Relaxed structures: amorphous Al51Sc35Lu14 oxide

A learned potential made each cell by melting and quenching, and DFT then relaxed it at 0 K.

A cell of the glass, with its volume free (Al20Lu6O60Sc14), relaxed in r2SCAN+rVV10:
100
Lattice="10.6029 0 0 0 10.6029 0 0 0 10.6029" pbc="T T T"
O 5.365 0.639 0.231
O 2.31 7.248 0.414
Sc 7.323 0.364 0.464
O 10.105 1.163 0.629
O 5.431 3.573 0.662
O 10.256 6.368 0.653
Al 4.5 2.072 0.818
Al 3.5 8.585 0.785
Sc 3.358 5.406 0.904
O 5.152 8.06 0.88
Sc 1.497 1.858 1.089
O 7.683 4.473 1.132
Sc 10.385 9.869 1.108
O 8.448 9.436 1.469
Lu 9.095 2.854 1.614
Al 1.016 6.981 1.631
O 1.557 0.017 1.913
Al 6.138 4.774 1.999
Sc 8.617 7.086 1.95
O 3.485 2.406 2.22
O 7.506 1.35 2.347
O 0.529 3.124 2.338
O 4.58 5.529 2.413
O 1.74 5.63 2.414
O 0.155 8.223 2.458
O 3.321 8.63 2.516
O 6.979 6.258 2.792
Sc 5.223 7.595 2.982
O 9.531 5.403 3.081
Al 0.54 4.638 3.25
Al 2.368 9.865 3.309
O 6.088 9.326 3.395
Sc 8.003 10.008 3.428
O 6.456 3.871 3.499
Al 3.773 2.018 3.881
Al 7.042 2.153 3.939
Al 8.063 4.815 3.888
O 8.621 8.089 3.94
O 8.674 3.054 4.073
O 3.349 0.378 4.18
Al 10.395 8.645 4.25
O 9.891 10.383 4.154
O 5.385 1.768 4.511
O 1.541 9.005 4.606
O 4.816 7.031 4.843
O 7.511 0.71 5.007
O 0.845 4.519 4.961
Lu 5.192 4.948 5.068
Lu 5.384 10.217 5.126
O 3.446 3.26 5.151
O 7.581 5.525 5.43
Lu 9.486 1.519 5.564
O 10.341 7.565 5.702
Al 1.799 3.338 5.834
Sc 8.314 7.409 5.941
O 1.032 1.773 5.974
Al 2.148 8.843 6.232
O 6.601 8.689 6.292
O 3.821 9.304 6.304
O 6.388 3.566 6.375
Lu 4.939 2.16 6.813
Lu 0.593 5.888 6.769
Sc 4.768 7.631 6.783
Al 7.829 4.431 7.051
O 4.878 5.679 7.09
O 8.996 3.089 7.176
O 2.301 7.318 7.159
O 1.848 4.168 7.366
Al 1.215 0.86 7.526
O 8.95 5.857 7.461
O 5.698 0.314 7.639
O 9.862 0.54 7.568
O 1.351 9.68 7.57
O 3.037 1.293 7.704
O 8.602 8.411 7.823
Al 6.82 9.465 7.942
O 4.523 3.294 8.592
Al 5.213 4.88 8.56
Al 9.44 9.774 8.554
O 5.704 8.286 8.693
O 6.968 4.592 8.782
Sc 9.498 2.269 8.945
Sc 2.514 3.055 8.886
O 0.517 6.333 8.919
O 0.876 1.87 8.979
Sc 1.651 8.148 8.985
Sc 4.131 0.26 9.12
Sc 9.085 6.915 9.196
O 7.861 10.276 9.224
O 10.45 8.975 9.793
O 3.075 9.37 9.88
O 4.824 5.898 9.964
O 9.825 3.872 10.127
Al 5.932 7.317 10.137
O 7.811 2.183 10.25
Al 0.42 5.094 10.219
Al 7.01 3.716 10.308
O 3.125 1.704 10.385
O 1.988 4.307 10.48
O 7.629 7.078 10.545

A cell of the glass, with its volume free (Al21Lu5O60Sc14), relaxed in r2SCAN+rVV10:
100
Lattice="10.5447 0 0 0 10.5447 0 0 0 10.5447" pbc="T T T"
O 10.084 8.358 0.109
O 3.474 5.25 0.175
O 7.85 0.351 0.29
Lu 1.41 9.569 0.322
O 6.403 5.986 0.426
O 9.16 5.871 0.519
O 7.453 8.453 0.631
O 9.112 2.888 0.767
Al 6.262 9.948 0.77
Al 2.051 4.569 1.032
O 2.286 2.621 1.288
O 6.335 3.418 1.367
Sc 3.577 0.918 1.541
O 0.985 5.966 1.451
Al 6.475 7.289 1.635
O 5.287 8.588 1.588
O 5.579 0.789 1.752
Sc 9.38 1.042 1.864
Sc 9.119 8.456 2.034
O 2.748 9.724 2.057
O 0.134 9.878 2.104
Lu 8.506 4.475 2.19
Al 6.301 2.143 2.606
O 7.769 6.991 2.805
O 2.372 4.426 2.884
O 8.176 10.02 2.889
O 0.302 1.98 2.995
O 8.036 2.254 3.004
Al 1.955 2.687 3.177
Al 0.827 6.228 3.25
O 3.233 1.51 3.407
O 2.38 7.334 3.405
Lu 4.237 8.562 3.398
O 5.067 6.516 3.521
O 10.034 5.015 3.631
O 10.34 7.678 3.56
Sc 1.267 9.233 3.643
O 5.685 2.312 4.209
Sc 3.252 5.638 4.167
O 7.347 4.779 4.261
O 5.738 9.752 4.492
Al 7.509 9.882 4.509
Al 0.017 1.751 4.71
Sc 8.656 6.706 4.715
Al 5.973 5.709 4.824
Sc 7.55 2.839 4.972
O 1.444 5.677 5.047
O 2.983 9.578 4.987
O 0.181 0.048 5.053
Lu 4.389 0.85 5.133
O 1.491 2.781 5.082
Al 0.037 4.461 5.369
O 8.598 8.717 5.419
O 7.876 0.758 5.501
O 9.537 2.956 5.453
O 4.547 4.996 5.627
O 6.79 6.792 5.919
O 9.666 5.864 6.155
Al 9.982 9.479 6.207
O 0.928 8.541 6.557
Al 2.37 9.663 6.671
O 2.524 0.919 6.842
O 6.68 2.844 6.77
Al 1.793 2.633 6.925
Sc 0.91 6.447 7.026
O 0.788 4.198 7.072
O 5.16 0.472 7.225
Sc 7.197 0.863 7.293
Al 3.957 4.804 7.276
Al 6.777 7.553 7.473
O 3.37 3.176 7.595
O 2.842 6.098 7.645
O 6.968 9.355 7.742
O 9.707 10.127 7.847
O 3.322 9.202 8.073
Al 6.488 3.758 8.174
Al 5.115 9.433 8.277
O 0.774 2.135 8.394
O 5.292 5.008 8.418
O 5.276 7.655 8.385
Sc 4.006 1.397 8.568
O 8.488 1.821 8.589
Al 10.028 1.041 8.739
O 7.992 7.119 8.653
Sc 10.208 4.161 8.78
O 0.083 6.078 8.853
O 7.862 4.336 9.129
Sc 3.515 7.025 9.24
O 5.657 2.633 9.35
Lu 8.476 9.079 9.431
O 5.294 10.272 9.82
Al 7.862 5.941 9.916
O 2.717 0.916 10.088
O 1.901 7.644 10.119
O 1.045 3.899 10.2
Al 1.383 2.146 10.282
O 0.087 0.824 10.411
Sc 7.54 2.284 10.367
Sc 5.202 4.431 10.542
Al 0.272 6.703 10.514

A cell of the glass, with its volume free (Al20Lu6O60Sc14), relaxed in r2SCAN+rVV10:
100
Lattice="10.6829 0 0 0 10.6829 0 0 0 10.6829" pbc="T T T"
O 9.567 1.026 0.022
O 5.968 7.67 0.159
Sc 0.431 5.013 0.424
O 8.058 9.447 0.387
O 4.587 3.911 0.502
O 4.913 10.032 0.482
Al 2.935 3.181 0.584
O 6.848 2.426 0.712
O 2.574 8.431 0.721
O 1.113 2.883 0.78
Lu 4.232 6.179 0.825
Sc 8.821 2.783 0.996
Al 6.374 9.188 0.973
O 2.441 4.912 1.156
O 0.063 8.654 1.277
O 9.362 4.796 1.445
Sc 7.476 5.616 1.451
Sc 3.119 10.47 1.529
O 3.419 1.858 1.721
Al 9.053 8.834 1.778
O 8.475 7.209 2.114
Al 1.489 7.872 2.109
O 5.665 5.706 2.393
O 0.68 6.213 2.366
Lu 5.514 2.808 2.54
O 1.471 0.004 2.614
O 6.678 9.339 2.646
O 9.77 2.311 2.696
O 3.186 6.897 2.658
O 7.459 3.831 2.832
Lu 1.218 2.062 2.883
Al 2.182 5.423 2.952
O 9.23 9.87 3.181
O 3.876 9.431 3.297
Sc 9.576 6.058 3.409
O 5.891 1.006 3.498
O 2.392 3.761 3.551
Al 5.431 10.006 3.683
Al 8.746 3.156 3.854
O 1.485 8.262 3.907
Al 5.826 5.766 4.142
Sc 7.779 0.037 4.232
Al 3.398 7.939 4.186
Lu 0.285 10.038 4.315
O 5.148 4.165 4.711
O 9.468 4.486 4.69
O 7.401 6.337 4.702
O 2.263 5.976 4.802
O 8.227 1.886 4.883
O 0.804 1.33 4.965
O 4.833 7.004 5.007
O 10.125 6.924 5.104
O 6.319 9.588 5.164
Sc 3.123 4.229 5.321
Al 1.114 7.263 5.505
O 3.044 8.557 5.888
O 9.033 10.363 6.005
Sc 6.603 7.901 6.102
Sc 8.721 5.787 6.219
O 0.532 8.959 6.384
Al 1.055 1.751 6.601
O 6.279 1.532 6.654
O 2.112 3.121 6.706
Sc 8.295 1.449 6.813
Lu 6.027 3.718 6.811
O 1.629 6.686 7.147
O 8.416 7.784 7.078
Al 9.563 9.106 7.136
Al 2.104 9.419 7.067
O 6.612 5.802 7.205
Lu 3.813 6.872 7.201
O 8.151 3.496 7.253
O 3.985 4.646 7.253
O 2.02 0.482 7.434
O 10.014 5.286 7.72
O 10.416 2.116 7.754
O 5.53 8.216 7.878
Al 9.583 3.682 8.214
Al 2.775 3.778 8.218
Al 5.933 1.058 8.301
Al 0.743 5.999 8.434
O 2.576 8.779 8.62
O 4.524 0.099 8.665
O 7.558 0.469 8.687
O 5.637 2.762 8.781
O 9.952 9.597 8.83
Al 2.947 0.722 8.971
Sc 6.365 6.637 9.006
O 1.598 4.643 9.136
O 4.291 6.546 9.327
O 2.871 2.454 9.419
Sc 4.399 8.812 9.584
Al 8.719 10.472 9.802
Sc 0.457 1.823 9.923
O 9.804 3.546 9.93
O 0.416 6.819 9.934
Sc 0.961 8.8 10.122
O 1.857 0.19 10.257
Al 6.028 3.49 10.286
O 6.863 5.061 10.251

A cell of the glass, with its volume free (Al21Lu5O60Sc14), relaxed in r2SCAN+rVV10:
100
Lattice="10.4763 0 0 0 10.4763 0 0 0 10.4763" pbc="T T T"
O 5.251 9.287 0.319
Al 10.079 0.56 0.628
O 3.722 5.574 0.564
O 2.476 7.851 0.57
O 0.289 2.181 0.658
O 6.272 4.295 0.691
O 0.533 9.556 0.796
Al 7.166 2.764 0.876
O 7.838 8.57 0.892
O 3.014 0.214 1.109
O 3.78 2.976 1.091
Sc 4.438 7.488 1.056
Sc 7.266 6.349 1.163
O 6.866 1.07 1.288
Al 9.762 8.188 1.272
Al 6.568 9.807 1.312
Sc 1.777 5.662 1.575
Al 4.683 4.572 1.795
Al 2.213 9.183 1.769
O 0.373 6.967 1.986
Al 3.288 1.618 2.15
O 9.564 0.65 2.344
O 8.233 3.042 2.306
O 5.539 6.326 2.37
Sc 10.329 2.841 2.612
O 3.792 8.555 2.724
O 8.212 5.94 2.811
O 0.716 4.574 2.949
O 3.3 5.291 3.035
O 9.193 8.546 3.035
O 6.531 9.651 3.034
Sc 7.725 1.166 3.138
O 5.481 3.599 3.086
O 4.509 1.087 3.324
O 1.957 2.064 3.27
O 1.307 9.486 3.252
Al 10.034 9.981 3.634
Sc 7.277 4.449 3.752
Lu 10.023 6.342 3.994
Al 7.613 8.657 4.085
Al 5.212 2.358 4.312
Sc 4.522 6.632 4.264
Sc 4.522 9.754 4.299
O 10.11 2.234 4.461
Lu 2.338 4.037 4.608
O 6.947 2.194 4.702
O 8.327 10.319 4.66
Al 1.28 1.331 4.814
Al 1.807 9.104 4.942
O 8.714 4.773 5.117
O 6.002 8.259 5.057
O 6.07 5.4 5.178
O 8.486 7.576 5.221
O 3.26 8.081 5.245
O 0.284 10.316 5.253
O 2.7 0.142 5.381
O 4.209 3.014 5.537
O 0.673 7.821 5.481
O 0.863 5.178 5.686
O 5.711 0.261 5.846
O 3.483 5.545 5.758
Al 7.448 0.917 5.972
O 1.527 2.445 6.159
Lu 9.975 3.481 6.379
Sc 7.769 6.059 6.378
Sc 9.643 8.905 6.5
Sc 1.966 6.642 6.566
Al 6.197 9.218 6.564
Sc 4.82 4.49 6.664
O 8.261 2.022 7.054
O 7.796 9.894 7.097
Lu 1.943 0.711 7.583
O 8.904 4.959 7.824
O 6.202 5.652 7.751
O 8.665 7.483 7.767
O 0.437 9.654 7.888
O 5.826 8.484 8.045
O 3.536 6.591 8.35
O 0.872 6.697 8.292
O 10.401 2.5 8.437
Al 5.252 6.948 8.543
Al 8.803 1.791 8.707
O 4.15 4.016 8.726
Al 9.642 6.376 8.849
O 2.91 9.721 8.896
O 2.383 2.046 9.247
Sc 7.292 4.685 9.217
Lu 7.871 8.89 9.157
Al 3.083 5.266 9.429
Sc 1.284 8.464 9.365
O 4.965 1.25 9.561
O 8.945 0.343 9.746
O 7.827 2.817 9.73
Al 0.992 2.974 9.737
Al 3.965 2.609 9.782
O 9.826 7.854 9.969
O 1.525 4.627 10.08
O 5.958 6.825 10.123
Al 4.036 10.357 10.074
O 8.588 5.714 10.232

A cell of the glass, with its volume free (Al20Lu6O60Sc14), relaxed in r2SCAN+rVV10:
100
Lattice="10.6688 0 0 0 10.6688 0 0 0 10.6688" pbc="T T T"
O 8.256 0.521 0.02
Al 7.76 9.407 0.011
Sc 4.915 6.628 0.262
O 2.942 6.319 0.423
O 3.919 8.826 0.437
O 6.679 7.974 0.514
Al 10.052 4.319 0.701
O 0.424 2.802 0.828
O 0.579 5.598 0.912
O 0.581 9.933 0.93
O 6.559 2.057 1.145
Al 2.277 2.073 1.201
O 3.831 1.147 1.43
O 5.218 5.317 1.637
O 8.466 6.295 1.558
O 2.998 3.624 1.669
O 8.675 9.406 1.694
Sc 4.228 10.052 2.089
Sc 7.671 0.796 2.195
O 9.347 3.774 2.203
Sc 2.283 5.37 2.19
Lu 5 2.892 2.336
Al 10.285 9.934 2.375
Sc 7.602 7.884 2.483
O 9.676 0.972 2.605
O 6.155 10.11 2.573
O 1.518 1.603 2.745
Al 10.6 2.511 2.653
Al 5.109 5.744 3.302
Lu 9.514 5.557 3.416
O 2.875 9.963 3.496
O 3.463 6.311 3.655
O 6.123 7.104 3.681
O 0.968 5.103 3.793
O 7.201 1.988 3.905
O 9.011 7.607 3.897
O 0.277 9.442 3.935
O 5.33 4.212 4.021
Al 2.628 1.168 4.059
O 4.444 1.374 4.082
O 10.496 2.875 4.394
Sc 6.073 0.224 4.571
O 8.048 10.33 4.565
Al 1.843 9.432 4.811
Sc 9.085 1.502 4.87
O 2.602 2.786 4.961
O 8.151 5.215 4.99
Al 1.201 3.844 5.108
Sc 9.353 9.047 5.221
Al 5.941 7.64 5.31
Lu 6.785 3.63 5.418
Al 3.094 6.526 5.363
O 5.375 9.232 5.46
O 2.205 0.31 5.7
O 2.02 7.902 5.697
O 10.186 0.392 6.08
O 4.704 6.663 6.139
Sc 4.089 1.899 6.19
O 2.15 5.322 6.267
O 7.433 7.788 6.316
O 5.827 0.828 6.528
O 8.448 2.603 6.454
Al 8.132 6.132 6.483
O 0.8 3.343 6.824
O 5.175 3.345 6.803
O 10.178 8.378 6.959
Sc 0.877 1.222 7.135
O 9.721 5.802 7.18
Sc 0.795 6.915 7.231
O 6.762 5.351 7.292
Lu 6.362 9.646 7.365
Al 2.481 4.188 7.705
Al 8.428 1.564 7.849
O 8.306 10.458 7.817
O 2.853 2.338 7.877
Al 5.239 6.269 7.87
Sc 10.076 4.055 8.14
Al 9.613 9.332 8.299
O 3.974 5.063 8.363
O 10.005 2.025 8.577
Sc 5.755 3.76 8.648
O 5.186 7.961 8.57
O 0.361 10.294 8.783
O 7.297 2.381 8.899
O 1.248 4.838 8.867
O 3.617 10.328 8.864
O 1.276 7.5 9.132
Al 3.443 1.388 9.269
O 8.723 8.392 9.541
O 4.938 2.154 9.687
O 6.157 5.662 9.669
Al 4.785 9.281 9.673
O 6.242 10.248 9.749
O 9.2 4.742 9.903
Al 1.525 6.05 10.133
Lu 1.886 9.373 10.057
Al 6.574 1.395 10.178
O 2.013 1.252 10.278
Sc 7.994 6.421 10.32
Lu 10.396 1.015 10.442

A cell of the glass, with its volume free (Al20Lu6O60Sc14), relaxed in r2SCAN+rVV10:
100
Lattice="10.6502 0 0 0 10.6502 0 0 0 10.6502" pbc="T T T"
O 0.826 3.899 0.151
O 4.987 8.303 0.18
O 8.408 2.19 0.766
Al 1.464 0.465 0.953
O 9.298 9.091 1.019
Al 8.736 6.219 1.104
O 2.099 9.451 1.069
O 3.554 3.465 1.2
Sc 6.71 9.014 1.215
O 7.141 6.964 1.253
O 5.989 2.242 1.54
Al 1.819 3.457 1.545
O 4.803 10.342 1.512
Sc 8.968 0.29 1.663
O 8.836 4.561 1.663
O 4.084 6.358 1.859
Sc 3.762 8.507 1.901
O 1.664 1.829 2.121
O 10.01 6.813 2.144
Sc 0.402 8.562 2.254
Sc 7.595 3.26 2.406
O 0.134 10.611 2.513
Al 4.644 3.373 2.669
O 1.476 4.659 2.743
O 6.103 4.445 2.837
O 7.477 10.181 2.801
Sc 5.698 0.69 2.948
Sc 6.069 6.44 2.901
Al 2.778 5.879 3.146
O 5.439 8.404 3.113
O 2.321 7.671 3.15
Al 0.86 1.182 3.552
O 4.402 1.99 3.792
O 3.874 4.601 3.808
O 7.708 1.914 3.875
O 10.565 2.664 3.929
Al 9.596 6.701 3.876
O 7.839 6.762 4.04
O 10.59 8.125 4.25
Al 0.709 4.326 4.358
O 1.856 0.369 4.698
Al 9.142 2.117 4.832
O 9.9 5.23 4.805
O 5.61 10.433 4.834
O 1.885 5.815 4.869
Al 5.314 8.592 4.903
O 5.259 6.704 4.959
O 9.565 0.422 5.07
Al 4.796 5.005 5.241
Sc 1.803 7.812 5.221
Sc 7.645 10.358 5.17
Lu 3.772 0.837 5.666
O 3.796 8.912 5.834
Sc 7.266 6.387 5.893
O 1.104 3.767 6.029
O 6.373 4.619 5.987
O 6.844 8.523 6.078
O 8.88 2.869 6.358
Lu 0.561 10.493 6.388
O 3.836 4.454 6.597
Al 2.205 5.106 6.57
O 0.821 8.504 6.823
Sc 10.015 4.448 6.936
O 7.608 0.495 7.043
O 5.102 1.835 7.018
O 2.741 6.798 6.964
O 8.731 6.063 7.288
O 2.158 0.846 7.409
Al 3.897 8.029 7.405
Lu 5.496 3.737 7.743
Al 8.791 1.824 7.799
Al 6.496 8.566 7.879
O 10.055 0.572 8.046
O 0.946 5.361 8.021
O 5.369 7.2 7.986
Al 6.156 0.91 8.05
O 5.496 9.932 8.273
Sc 1.486 7.49 8.525
O 9.977 3.09 8.628
O 3.012 8.761 8.73
Al 8.998 6.903 8.801
O 7.88 8.272 8.847
Sc 1.201 1.682 8.901
O 7.336 2.188 8.863
O 2.667 3.304 9.01
O 10.373 7.883 9.299
Al 1.732 4.699 9.477
Lu 9.383 9.765 9.606
O 5.178 1.463 9.738
O 5.085 4.193 9.778
O 2.549 6.161 9.932
Lu 4.054 10.158 10.004
O 8.936 5.691 10.06
Al 3.924 2.736 10.205
O 2.648 1.192 10.4
Lu 4.599 6.23 10.36
O 0.063 0.663 10.547
Sc 9.465 3.703 10.523
Al 6.804 1.658 10.618
O 7.425 10.598 10.647
